Relaxed crystal structures

BaNiN (Cmcm), relaxed in r2SCAN:
{"group": "Cmcm", "cell": {"a": 5.61, "b": 9.347, "c": 4.761}, "sites": [["Ba", "4c", 0, 0.312, 0.25], ["Ni", "4a", 0, 0, 0], ["N", "4c", 0, 0.8535, 0.25]]}

SrCoN (Pbcm), relaxed in r2SCAN:
{"group": "Pbcm", "cell": {"a": 5.242, "b": 9.062, "c": 9.049}, "sites": [["Sr", "4c", 0.2807, 0.25, 0], ["Sr", "4d", 0.2482, 0.5736, 0.25], ["Co", "8e", 0.2268, 0.9182, 0.1177], ["N", "4a", 0, 0, 0], ["N", "4d", 0.4487, 0.8397, 0.25]]}

LiFeN (Pmn21), relaxed in r2SCAN:
{"group": "Pmn2_1", "cell": {"a": 2.899, "b": 4.809, "c": 4.587}, "sites": [["Li", "2a", 0, 0.5667, 0.27], ["Fe", "2a", 0, 0.9364, 0.8484], ["N", "2a", 0, 0.227, 0.5486]]}
